Relaxed crystal structures

Na2Fe(CO3)2 (P-1), relaxed in r2SCAN+U:
{"group": "P-1", "cell": {"a": 4.951, "b": 4.964, "c": 6.14, "alpha": 112.85, "beta": 90.52, "gamma": 119.62}, "sites": [["Na", "2i", 0.1913, 0.3873, 0.5828], ["Fe", "1a", 0, 0, 0], ["C", "2i", 0.4118, 0.824, 0.2326], ["O", "2i", 0.1861, 0.8848, 0.2305], ["O", "2i", 0.3027, 0.9485, 0.7597], ["O", "2i", 0.353, 0.5464, 0.2407]]}

Na4Fe5O10 (P-1), relaxed in r2SCAN+U:
{"group": "P-1", "cell": {"a": 7.997, "b": 5.173, "c": 6.424, "alpha": 74.23, "beta": 58.17, "gamma": 70.12}, "sites": [["Fe", "1a", 0, 0, 0], ["Fe", "2i", 0.2015, 0.3961, -0.0011], ["Fe", "2i", 0.3976, 0.7969, 0.005], ["Na", "2i", 0.1884, 0.4098, 0.5009], ["Na", "2i", 0.3853, 0.8096, 0.4998], ["O", "2i", 0.9158, 0.312, 0.1925], ["O", "2i", 0.1223, 0.6998, 0.1904], ["O", "2i", 0.7192, 0.9012, 0.2015], ["O", "2i", 0.3219, 0.1175, 0.1898], ["O", "2i", 0.5139, 0.5046, 0.2078]]}

Na4Fe5O10 (P1), relaxed in r2SCAN+U:
{"group": "P1", "cell": {"a": 7.997, "b": 5.178, "c": 6.42, "alpha": 74.24, "beta": 58.21, "gamma": 70.12}, "sites": [["Fe", "1a", 0, 0, 0], ["Fe", "1a", 0.2058, 0.3899, 0.9935], ["Fe", "1a", 0.4105, 0.7883, 0.9892], ["Fe", "1a", 0.615, 0.1961, 0.9786], ["Fe", "1a", 0.8031, 0.5961, 0.9964], ["Na", "1a", 0.1955, 0.4027, 0.4927], ["Na", "1a", 0.8189, 0.585, 0.4907], ["Na", "1a", 0.3914, 0.8072, 0.4914], ["Na", "1a", 0.6199, 0.1895, 0.4922], ["O", "1a", 0.1342, 0.6803, 0.1776], ["O", "1a", 0.3256, 0.1203, 0.1749], ["O", "1a", 0.0952, 0.6675, 0.8064], ["O", "1a", 0.2835, 0.1018, 0.7961], ["O", "1a", 0.8872, 0.2871, 0.7973], ["O", "1a", 0.6835, 0.8823, 0.797], ["O", "1a", 0.9238, 0.2991, 0.1935], ["O", "1a", 0.7237, 0.9029, 0.1961], ["O", "1a", 0.5216, 0.5039, 0.1974], ["O", "1a", 0.4952, 0.4951, 0.779]]}

Na4Fe5O10 (C2/m), relaxed in r2SCAN+U:
{"group": "C2/m", "cell": {"a": 5.171, "b": 15.064, "c": 6.435, "beta": 122.91}, "sites": [["Fe", "2a", 0, 0, 0], ["Fe", "4g", 0, 0.1998, 0], ["Fe", "4g", 0, 0.3982, 0], ["Na", "4h", 0, 0.1929, 0.5], ["Na", "4h", 0, 0.4041, 0.5], ["O", "4i", 0.4293, 0, 0.1834], ["O", "8j", 0.9638, 0.0998, 0.193], ["O", "8j", 0.4711, 0.1998, 0.2032]]}
